Rb2MgPo2 (Ibam)

Rb2MgPo2 was derived from Rb2ZnPo2 (Ibam; itself a constructed crystal) by replacing Zn by Mg.

How was it computed?
We optimised the atoms and lattice with plane-wave r2SCAN in VASP, keeping the symmetry. We then ran the hybrid HSE06 (VASP) on the result. For comparison we relaxed it with PBEsol (VASP) and the machine-learned potential PET-MAD-S 1.6.

Computing times, on virtual CPUs of a shared Intel Xeon server
Method | k-points | One run
r2SCAN (VASP) | 6×6×6 | 9.5 min on 16 CPUs
PBEsol (VASP) | 6×6×6 | 2.4 min on 8 CPUs
HSE06 (VASP) | 3×3×3 | 13 min on 16 CPUs
PET-MAD-S 1.6 | n/a | under 1 s on 1 CPU
One run is the wall time to compute the 10-atom cell from scratch, at fixed geometry with those k-points, plus any analysis of its bands, orbitals and charges, which differs between methods.

Spin-orbit coupling splits the 6p bands of Po by 2 eV or more, so the gaps, masses and densities of states of a method without it are rough.

Where are the atoms?
The crystal is orthorhombic, Ibam (No. 72), with a = 7.939 Å, b = 15.108 Å, c = 7.339 Å. Its sites are Mg 4a (0, 0, 1/4); Rb 8j (0.327, 0.1432, 0); Po 8j (0.304, 0.3928, 0).

What is known of its stability?
At 0 K, PET-MAD-S 1.6 finds no imaginary vibration at the zone centre.

What does the calculation predict?
Property | r2SCAN | HSE06 | PBEsol | PET-MAD-S 1.6
Band gap (eV) | 1.95 | 2.15 | 1.41 | n/a
Formation energy (eV/atom) | −1.081 | n/a | −0.851 | −1.086
Volume per atom (Å³) | 44.01 | n/a | 42.66 | 43.33
Bulk modulus (GPa) | n/a | n/a | n/a | 16
Harmonic-mean electron mass (m_e) | 0.199 | n/a | 0.169 | n/a
Harmonic-mean hole mass (m_e) | 1.34 | n/a | 1.19 | n/a

In r2SCAN the gap is indirect; the valence edge is mainly Po p; the conduction edge is mainly Po s and Rb s.